Relaxed surfaces of La3Mo2N6 (I4/mmm)

Miller indices refer to the conventional cell with roughly a = 4.0 Å, c = 19.9 Å. A slab's termination, or an adsorbate's site, needn't be the most stable one. Unless it was free, the lattice is the bulk crystal's, which may come from another functional.

A (001) slab (6 La, 4 Mo and 12 N atoms), relaxed in r2SCAN:
22
Lattice="4.0006 0 0 0 4.0006 0 0 0 33.4811" pbc="T T F"
N 0 0 7.814
La 2 2 8.197
Mo 0 0 9.67
N 2 0 9.958
N 0 2 9.958
La 2 2 11.781
N 2 0 13.456
N 0 2 13.456
Mo 0 0 13.733
La 2 2 15.359
N 0 0 15.661
N 2 2 17.82
La 0 0 18.122
Mo 2 2 19.749
N 2 0 20.025
N 0 2 20.025
La 0 0 21.7
N 2 0 23.523
N 0 2 23.523
Mo 2 2 23.811
La 0 0 25.284
N 2 2 25.667

A (101) slab (9 La, 6 Mo and 18 N atoms), relaxed in r2SCAN:
33
Lattice="4.0006 0 0 -2.0003 10.1989 0 0 0 26.7282" pbc="T T F"
N 2 1.69 7.692
Mo 0 2.093 8.015
N 0 3.803 8.564
La 0 6.239 9.024
N 2 8.085 9.085
La 0 9.846 9.387
N 0 1.291 9.707
La 2 3.204 10.312
N 2 5.557 10.62
Mo 2 7.592 11.001
N 0 7.682 11.042
N 2 0.803 11.686
Mo 0 1.051 11.782
N 0 3.03 12.16
La 0 5.473 12.663
N 2 7.3 13.02
La 0 9.022 13.364
N 0 0.545 13.708
La 2 2.372 14.065
N 2 4.815 14.569
Mo 2 6.794 14.946
N 0 7.042 15.043
N 2 0.163 15.686
Mo 0 0.253 15.727
N 0 2.288 16.108
La 0 4.641 16.416
N 2 6.554 17.021
La 0 8.197 17.341
N 2 9.959 17.644
La 2 1.606 17.704
N 2 4.042 18.164
Mo 2 5.752 18.713
N 0 6.155 19.036

A (103) slab (9 La, 6 Mo and 18 N atoms), relaxed in r2SCAN:
33
Lattice="4.0006 0 0 -2.0003 11.6631 0 0 0 25.6458" pbc="T T F"
N 0 9.071 8.116
La 0 11.619 8.115
Mo 2 9.123 8.603
N 2 5.032 8.661
La 0 6.342 9.264
N 2 1.926 9.403
N 2 10.993 9.365
Mo 2 3.771 9.929
N 2 8.056 10.068
N 0 3.964 10.35
La 0 1.386 10.896
La 0 9.562 11.38
N 0 7.013 11.782
N 2 2.923 12.089
Mo 2 7.125 12.08
N 0 11.632 12.72
La 0 4.459 12.823
N 2 8.948 12.926
Mo 2 1.792 13.566
N 2 5.995 13.556
N 0 1.904 13.864
La 2 11.018 14.266
La 0 7.531 14.749
N 0 4.954 15.296
N 2 0.861 15.578
Mo 2 5.147 15.717
N 2 6.991 16.243
N 0 9.588 16.281
La 0 2.575 16.382
N 2 3.885 16.985
Mo 0 11.457 17.043
La 2 8.961 17.531
N 2 11.51 17.53
